Relaxed structures from a DFT study of Co(CO) adsorbed on Si-terminated CoSi2(111) precovered with 8.1 O per nm²

They can include metastable forms and reference structures, such as a clean host or a free molecule. Learned potentials proposed many of the starting structures, and made any amorphous part.

A slab (CCo37O10Si72), relaxed in rev-vdW-DF2 with the first 54 atoms held:
120
Lattice="11.3475 0 0 -5.6737 9.8272 0 0 0 27.5" pbc="T T F"
Si 0 2.184 6
Si 3.783 2.184 6
Si 7.565 2.184 6
Si -1.891 5.46 6
Si 1.891 5.46 6
Si 5.674 5.46 6
Si -3.782 8.735 6
Si 0 8.735 6
Si 3.783 8.735 6
Co 1.891 1.092 6.772
Co 5.674 1.092 6.772
Co 9.456 1.092 6.772
Co 0 4.368 6.772
Co 3.783 4.368 6.772
Co 7.565 4.368 6.772
Co -1.891 7.643 6.772
Co 1.891 7.643 6.772
Co 5.674 7.643 6.772
Si 0 0 7.544
Si 3.783 0 7.544
Si 7.565 0 7.544
Si -1.891 3.276 7.544
Si 1.891 3.276 7.544
Si 5.674 3.276 7.544
Si -3.783 6.552 7.544
Si 0 6.552 7.544
Si 3.783 6.552 7.544
Si 1.891 1.092 9.088
Si 5.674 1.092 9.088
Si 9.456 1.092 9.088
Si 0 4.368 9.088
Si 3.783 4.368 9.088
Si 7.565 4.368 9.088
Si -1.891 7.643 9.088
Si 1.891 7.643 9.088
Si 5.674 7.643 9.088
Co 0 0 9.861
Co 3.783 0 9.861
Co 7.565 0 9.861
Co -1.891 3.276 9.861
Co 1.891 3.276 9.861
Co 5.674 3.276 9.861
Co -3.783 6.552 9.861
Co 0 6.552 9.861
Co 3.783 6.552 9.861
Si 0 2.184 10.633
Si 3.783 2.184 10.633
Si 7.565 2.184 10.633
Si -1.891 5.46 10.633
Si 1.891 5.46 10.633
Si 5.674 5.46 10.633
Si -3.782 8.735 10.633
Si 0 8.735 10.633
Si 3.783 8.735 10.633
Si 0.008 0.01 12.177
Si 3.8 0.009 12.152
Si 7.6 0.013 12.178
Si -1.871 3.251 12.195
Si 1.86 3.259 12.183
Si 5.744 3.259 12.183
Si -3.745 6.541 12.175
Si 0.004 6.543 12.173
Si 3.802 6.556 12.194
Co 3.799 2.21 12.889
Co 1.871 5.445 12.936
Co 5.728 5.445 12.936
Co -3.761 8.743 12.918
Co 0.012 8.747 12.916
Co -0.017 2.147 13.044
Co 7.615 2.15 13.045
Co -1.871 5.434 12.966
Co 3.802 8.768 12.961
Si 1.913 1.091 13.715
Si 5.679 1.092 13.716
Si 3.796 4.406 13.673
Si -1.876 7.637 13.696
Si 1.909 7.653 13.706
Si 5.684 7.65 13.713
Si 0.007 4.316 13.831
Si 7.59 4.32 13.831
Si 9.47 1.088 13.964
Si 3.803 2.286 15.092
Si -1.87 5.355 15.216
Si 1.856 5.434 15.205
Si 5.742 5.424 15.205
Si -3.748 8.704 15.167
Si -0.003 8.711 15.166
Si 3.803 8.745 15.277
Si 0.056 2.107 15.405
Si 7.548 2.113 15.406
Co 3.799 4.451 15.946
Co 2.146 1.087 15.983
Co 5.463 1.093 15.986
Co -1.874 7.616 15.989
Co 1.896 7.566 15.972
Co 5.705 7.551 15.983
Co 0.063 4.362 16.189
Co 7.547 4.372 16.189
Co 9.479 1.07 16.384
Si 3.795 6.583 16.509
Si -1.874 3.303 16.897
Si -3.666 6.69 17.018
Si -0.073 6.697 17.01
Si 2.277 3.066 17.088
Si 5.333 3.076 17.083
Si -1.872 9.458 17.175
Co -1.865 5.508 17.519
Si -4.79 9.407 17.451
Si 1.047 9.418 17.452
O 8.056 0.386 17.744
O 10.894 0.374 17.735
O 3.804 3.415 17.813
O 1.08 3.847 17.802
O 6.527 3.858 17.803
O 0.993 7.761 17.892
O 6.61 7.752 17.896
O 2.414 0.114 18.046
O 5.187 0.122 18.044
C -1.851 5.369 19.277
O -1.838 5.285 20.425

A slab (CCo37O10Si72), relaxed in rev-vdW-DF2 with the first 54 atoms held:
120
Lattice="11.3475 0 0 -5.6737 9.8272 0 0 0 27.5" pbc="T T F"
Si 0 2.184 6
Si 3.783 2.184 6
Si 7.565 2.184 6
Si -1.891 5.46 6
Si 1.891 5.46 6
Si 5.674 5.46 6
Si -3.782 8.735 6
Si 0 8.735 6
Si 3.783 8.735 6
Co 1.891 1.092 6.772
Co 5.674 1.092 6.772
Co 9.456 1.092 6.772
Co 0 4.368 6.772
Co 3.783 4.368 6.772
Co 7.565 4.368 6.772
Co -1.891 7.643 6.772
Co 1.891 7.643 6.772
Co 5.674 7.643 6.772
Si 0 0 7.544
Si 3.783 0 7.544
Si 7.565 0 7.544
Si -1.891 3.276 7.544
Si 1.891 3.276 7.544
Si 5.674 3.276 7.544
Si -3.783 6.552 7.544
Si 0 6.552 7.544
Si 3.783 6.552 7.544
Si 1.891 1.092 9.088
Si 5.674 1.092 9.088
Si 9.456 1.092 9.088
Si 0 4.368 9.088
Si 3.783 4.368 9.088
Si 7.565 4.368 9.088
Si -1.891 7.643 9.088
Si 1.891 7.643 9.088
Si 5.674 7.643 9.088
Co 0 0 9.861
Co 3.783 0 9.861
Co 7.565 0 9.861
Co -1.891 3.276 9.861
Co 1.891 3.276 9.861
Co 5.674 3.276 9.861
Co -3.783 6.552 9.861
Co 0 6.552 9.861
Co 3.783 6.552 9.861
Si 0 2.184 10.633
Si 3.783 2.184 10.633
Si 7.565 2.184 10.633
Si -1.891 5.46 10.633
Si 1.891 5.46 10.633
Si 5.674 5.46 10.633
Si -3.782 8.735 10.633
Si 0 8.735 10.633
Si 3.783 8.735 10.633
Si 0 0.02 12.172
Si 3.776 0.001 12.17
Si 7.589 0.013 12.166
Si 1.913 3.279 12.196
Si 5.734 3.255 12.169
Si 9.458 3.261 12.18
Si -3.761 6.545 12.159
Si -0.005 6.53 12.172
Si 3.784 6.551 12.181
Co 5.71 5.451 12.886
Co -3.789 8.735 12.924
Co 0.008 8.762 12.889
Co 0.001 2.195 13.009
Co 3.848 2.174 12.96
Co 7.589 2.154 13.018
Co -1.911 5.432 12.976
Co 3.792 8.775 12.962
Co 1.877 5.479 13.053
Si 1.918 1.103 13.701
Si 3.844 4.354 13.705
Si 5.673 7.638 13.68
Si -1.882 7.652 13.678
Si 1.917 7.707 13.684
Si 5.724 1.06 13.824
Si 7.559 4.313 13.802
Si -0.024 4.356 13.808
Si 9.484 1.133 13.867
Si 5.737 5.439 15.093
Si -0.053 8.765 15.147
Si 3.937 2.087 15.236
Si -1.953 5.356 15.218
Si -3.774 8.687 15.171
Si 3.9 8.802 15.198
Si 2.018 5.039 15.281
Si 7.588 2.094 15.36
Si 0.038 2.214 15.367
Co 1.098 6.97 15.736
Co 1.98 1.115 15.945
Co 3.994 4.383 16.019
Co 5.571 7.43 15.967
Co -1.818 7.571 15.996
Co 5.684 0.925 16.246
Co 9.54 1.099 16.247
Co 7.3 4.26 16.21
Co -0.019 4.455 16.162
Si 3.376 6.75 16.595
Si -1.966 9.674 16.845
Si 9.438 3.284 16.877
Si -3.772 6.814 16.992
Si 2.256 3.104 17.065
Si -4.889 9.524 17.391
O 1.446 9.819 17.45
Si 5.34 2.766 17.463
Co -2.152 5.425 17.508
Si -0.303 6.528 17.494
O 10.714 0.367 17.672
Si 1.546 8.233 17.655
O 1.056 3.863 17.803
O 2.356 0.251 17.909
O 3.782 3.36 17.88
O 6.537 7.89 17.878
O 6.508 3.747 17.95
O 3.01 7.525 18.045
O 0.398 7.506 18.647
C -2.36 5.249 19.247
O -2.499 5.148 20.384

A slab (CCo37O10Si72), relaxed in rev-vdW-DF2 with the first 54 atoms held:
120
Lattice="11.3475 0 0 -5.6737 9.8272 0 0 0 27.5" pbc="T T F"
Si 0 2.184 6
Si 3.783 2.184 6
Si 7.565 2.184 6
Si -1.891 5.46 6
Si 1.891 5.46 6
Si 5.674 5.46 6
Si -3.782 8.735 6
Si 0 8.735 6
Si 3.783 8.735 6
Co 1.891 1.092 6.772
Co 5.674 1.092 6.772
Co 9.456 1.092 6.772
Co 0 4.368 6.772
Co 3.783 4.368 6.772
Co 7.565 4.368 6.772
Co -1.891 7.643 6.772
Co 1.891 7.643 6.772
Co 5.674 7.643 6.772
Si 0 0 7.544
Si 3.783 0 7.544
Si 7.565 0 7.544
Si -1.891 3.276 7.544
Si 1.891 3.276 7.544
Si 5.674 3.276 7.544
Si -3.783 6.552 7.544
Si 0 6.552 7.544
Si 3.783 6.552 7.544
Si 1.891 1.092 9.088
Si 5.674 1.092 9.088
Si 9.456 1.092 9.088
Si 0 4.368 9.088
Si 3.783 4.368 9.088
Si 7.565 4.368 9.088
Si -1.891 7.643 9.088
Si 1.891 7.643 9.088
Si 5.674 7.643 9.088
Co 0 0 9.861
Co 3.783 0 9.861
Co 7.565 0 9.861
Co -1.891 3.276 9.861
Co 1.891 3.276 9.861
Co 5.674 3.276 9.861
Co -3.783 6.552 9.861
Co 0 6.552 9.861
Co 3.783 6.552 9.861
Si 0 2.184 10.633
Si 3.783 2.184 10.633
Si 7.565 2.184 10.633
Si -1.891 5.46 10.633
Si 1.891 5.46 10.633
Si 5.674 5.46 10.633
Si -3.782 8.735 10.633
Si 0 8.735 10.633
Si 3.783 8.735 10.633
Si 0.039 0.011 12.162
Si 3.825 0.003 12.153
Si 7.592 0.022 12.164
Si 9.45 3.226 12.19
Si 1.861 3.263 12.195
Si 5.694 3.282 12.183
Si -3.717 6.516 12.185
Si 0.015 6.524 12.184
Si 3.803 6.558 12.184
Co 3.772 2.184 12.906
Co -3.72 8.724 12.898
Co 0.041 8.734 12.913
Co 3.817 8.776 12.93
Co -0.031 2.152 13.04
Co 7.545 2.17 13.029
Co -1.848 5.377 12.982
Co 1.881 5.448 12.97
Co 5.725 5.478 12.955
Si 1.882 1.074 13.707
Si 5.629 1.081 13.736
Si 3.807 4.378 13.662
Si -1.841 7.596 13.659
Si 1.929 7.649 13.697
Si 5.719 7.674 13.687
Si 9.406 1.117 13.848
Si 7.569 4.341 13.822
Si 0.042 4.305 13.882
Si 3.701 2.196 15.14
Si -3.643 8.688 15.135
Si 5.762 5.559 15.248
Si 0.062 8.709 15.15
Si 3.851 8.804 15.155
Si -1.878 5.326 15.271
Si 1.848 5.46 15.286
Si -0.108 2.046 15.374
Si 7.416 2.135 15.351
Co 3.829 4.486 15.906
Co 1.869 1.027 16.005
Co 5.422 1.062 16.026
Co -1.793 7.553 15.957
Co 2.017 7.691 15.984
Co 5.749 7.837 15.982
Co 7.54 4.387 16.181
Co 9.243 1.044 16.27
Co 0.114 4.359 16.281
Si 3.907 6.601 16.539
Si 2.105 3.202 16.824
Si -3.622 6.581 16.767
Si 0.018 6.596 16.83
Si 9.371 3.242 16.892
Si 5.181 3.083 17.11
Si -1.765 9.361 17.207
Si 1.146 9.254 17.442
Co 3.885 8.634 17.514
Si -4.657 9.214 17.713
O 3.572 3.453 17.757
O 6.431 3.817 17.786
O 8.159 0.256 17.881
O -0.896 3.823 17.929
O 6.846 7.511 17.892
O 0.98 7.573 17.885
O 5.334 0.029 18.033
O -3.117 9.817 18.12
O 5.353 9.785 18.357
C 3.775 7.642 18.977
O 3.74 7.049 19.961

A slab (CCo37O10Si72), relaxed in rev-vdW-DF2 with the first 54 atoms held:
120
Lattice="11.3475 0 0 -5.6737 9.8272 0 0 0 27.5" pbc="T T F"
Si 0 2.184 6
Si 3.783 2.184 6
Si 7.565 2.184 6
Si -1.891 5.46 6
Si 1.891 5.46 6
Si 5.674 5.46 6
Si -3.782 8.735 6
Si 0 8.735 6
Si 3.783 8.735 6
Co 1.891 1.092 6.772
Co 5.674 1.092 6.772
Co 9.456 1.092 6.772
Co 0 4.368 6.772
Co 3.783 4.368 6.772
Co 7.565 4.368 6.772
Co -1.891 7.643 6.772
Co 1.891 7.643 6.772
Co 5.674 7.643 6.772
Si 0 0 7.544
Si 3.783 0 7.544
Si 7.565 0 7.544
Si -1.891 3.276 7.544
Si 1.891 3.276 7.544
Si 5.674 3.276 7.544
Si -3.783 6.552 7.544
Si 0 6.552 7.544
Si 3.783 6.552 7.544
Si 1.891 1.092 9.088
Si 5.674 1.092 9.088
Si 9.456 1.092 9.088
Si 0 4.368 9.088
Si 3.783 4.368 9.088
Si 7.565 4.368 9.088
Si -1.891 7.643 9.088
Si 1.891 7.643 9.088
Si 5.674 7.643 9.088
Co 0 0 9.861
Co 3.783 0 9.861
Co 7.565 0 9.861
Co -1.891 3.276 9.861
Co 1.891 3.276 9.861
Co 5.674 3.276 9.861
Co -3.783 6.552 9.861
Co 0 6.552 9.861
Co 3.783 6.552 9.861
Si 0 2.184 10.633
Si 3.783 2.184 10.633
Si 7.565 2.184 10.633
Si -1.891 5.46 10.633
Si 1.891 5.46 10.633
Si 5.674 5.46 10.633
Si -3.782 8.735 10.633
Si 0 8.735 10.633
Si 3.783 8.735 10.633
Si 3.792 0 12.158
Si 7.608 0.042 12.175
Si 9.47 3.237 12.2
Si 1.875 3.252 12.177
Si 5.717 3.3 12.191
Si -3.726 6.514 12.189
Si -0.006 6.531 12.181
Si 3.829 6.55 12.183
Si -5.631 9.821 12.17
Co 3.794 2.184 12.896
Co 1.886 5.439 12.93
Co -3.747 8.695 12.913
Co 0.016 8.763 12.88
Co 3.84 8.762 12.937
Co -0.004 2.139 13.022
Co 7.571 2.202 13.047
Co -1.871 5.402 12.99
Co 5.739 5.488 13.011
Si 3.805 4.371 13.636
Si 1.913 7.661 13.575
Si 1.912 1.044 13.682
Si 5.65 1.107 13.744
Si -1.854 7.627 13.693
Si 0.01 4.31 13.798
Si 5.712 7.678 13.82
Si 9.42 1.092 13.852
Si 7.588 4.368 13.906
Si 0.063 8.782 15.119
Si 3.692 2.162 15.15
Si 1.813 5.401 15.206
Si -3.732 8.722 15.202
Si 3.802 8.747 15.21
Si -0.102 2.036 15.325
Si -1.842 5.372 15.313
Si 5.745 5.539 15.327
Si 7.481 2.187 15.374
Co 3.778 4.436 15.847
Co 1.9 7.612 15.778
Co 1.838 1.046 15.99
Co 5.456 1.118 16.041
Co -1.737 7.613 15.988
Co 9.297 1.036 16.237
Co 0.095 4.308 16.166
Co 5.699 7.761 16.222
Co 7.593 4.455 16.311
Si 3.726 6.537 16.553
Si 0.052 6.53 16.841
Si -1.792 3.249 16.858
Si 2.109 3.153 16.93
Si -3.552 6.73 16.9
Si 5.152 3.104 17.168
Si -1.451 9.33 17.349
Si 1.494 9.106 17.419
O 8.41 0.223 17.743
Co 0.235 2.201 17.717
O 4.511 7.286 17.723
O 3.571 3.51 17.809
O 6.391 3.902 17.792
O 1.217 7.43 17.814
O -4.361 7.882 17.89
Si -4.157 9.591 17.906
O 0.055 9.79 17.979
O -2.578 9.74 18.478
O 0.365 0.545 18.691
C -0.036 3.205 19.141
O -0.141 3.883 20.064

A slab (Co36O9Si72), relaxed in rev-vdW-DF2 with the first 54 atoms held:
117
Lattice="11.3475 0 0 -5.6737 9.8272 0 0 0 27.5" pbc="T T F"
Si 0 2.184 6
Si 3.783 2.184 6
Si 7.565 2.184 6
Si -1.891 5.46 6
Si 1.891 5.46 6
Si 5.674 5.46 6
Si -3.782 8.735 6
Si 0 8.735 6
Si 3.783 8.735 6
Co 1.891 1.092 6.772
Co 5.674 1.092 6.772
Co 9.456 1.092 6.772
Co 0 4.368 6.772
Co 3.783 4.368 6.772
Co 7.565 4.368 6.772
Co -1.891 7.643 6.772
Co 1.891 7.643 6.772
Co 5.674 7.643 6.772
Si 0 0 7.544
Si 3.783 0 7.544
Si 7.565 0 7.544
Si -1.891 3.276 7.544
Si 1.891 3.276 7.544
Si 5.674 3.276 7.544
Si -3.783 6.552 7.544
Si 0 6.552 7.544
Si 3.783 6.552 7.544
Si 1.891 1.092 9.088
Si 5.674 1.092 9.088
Si 9.456 1.092 9.088
Si 0 4.368 9.088
Si 3.783 4.368 9.088
Si 7.565 4.368 9.088
Si -1.891 7.643 9.088
Si 1.891 7.643 9.088
Si 5.674 7.643 9.088
Co 0 0 9.861
Co 3.783 0 9.861
Co 7.565 0 9.861
Co -1.891 3.276 9.861
Co 1.891 3.276 9.861
Co 5.674 3.276 9.861
Co -3.783 6.552 9.861
Co 0 6.552 9.861
Co 3.783 6.552 9.861
Si 0 2.184 10.633
Si 3.783 2.184 10.633
Si 7.565 2.184 10.633
Si -1.891 5.46 10.633
Si 1.891 5.46 10.633
Si 5.674 5.46 10.633
Si -3.782 8.735 10.633
Si 0 8.735 10.633
Si 3.783 8.735 10.633
Si 0.021 0.019 12.173
Si 7.59 0.024 12.171
Si -1.866 3.264 12.209
Si 1.866 3.257 12.189
Si 5.747 3.264 12.189
Si -3.74 6.505 12.19
Si 0.008 6.509 12.19
Si 3.805 6.543 12.195
Si -1.869 9.815 12.154
Co 3.806 2.187 12.869
Co -3.765 8.709 12.882
Co 0.024 8.711 12.882
Co 3.801 8.788 12.924
Co -1.868 5.438 13
Co 1.877 5.426 12.96
Co 5.729 5.434 12.965
Co -0.01 2.164 13.069
Co 7.618 2.169 13.07
Si 1.923 1.071 13.668
Si 5.679 1.07 13.66
Si 3.799 4.365 13.701
Si -1.873 7.649 13.709
Si 1.919 7.641 13.684
Si 5.674 7.647 13.688
Si 9.476 1.093 13.938
Si -0.01 4.335 13.873
Si 7.611 4.34 13.871
Si 3.805 2.218 15.1
Si -3.806 8.747 15.127
Si 0.056 8.757 15.131
Si 1.891 5.47 15.238
Si 5.72 5.477 15.244
Si 3.795 8.734 15.185
Si -1.867 5.509 15.306
Si 0.062 2.025 15.426
Si 7.558 2.035 15.425
Co 2.088 1 15.965
Co 5.541 1.023 15.954
Co 3.811 4.381 15.975
Co 1.976 7.63 15.965
Co 5.616 7.642 15.971
Co -1.876 7.845 16.061
Co 0.006 4.479 16.257
Co 7.611 4.481 16.255
Co 9.487 0.972 16.484
Si 3.796 6.519 16.536
Si -1.866 3.243 16.71
Si -3.678 6.765 16.824
Si -0.076 6.767 16.833
Si 2.28 2.845 17.218
Si 5.35 2.864 17.212
Si -4.648 9.574 17.649
Si 0.914 9.579 17.634
O 1.163 3.882 17.713
O 6.469 3.891 17.725
O 1.014 7.808 17.714
O 6.585 7.801 17.715
O 3.814 3.318 17.847
Si -1.879 9.296 17.773
O 8.057 0.331 17.858
O 10.904 0.332 17.863
O -3.246 9.654 18.647
O -0.5 9.681 18.616
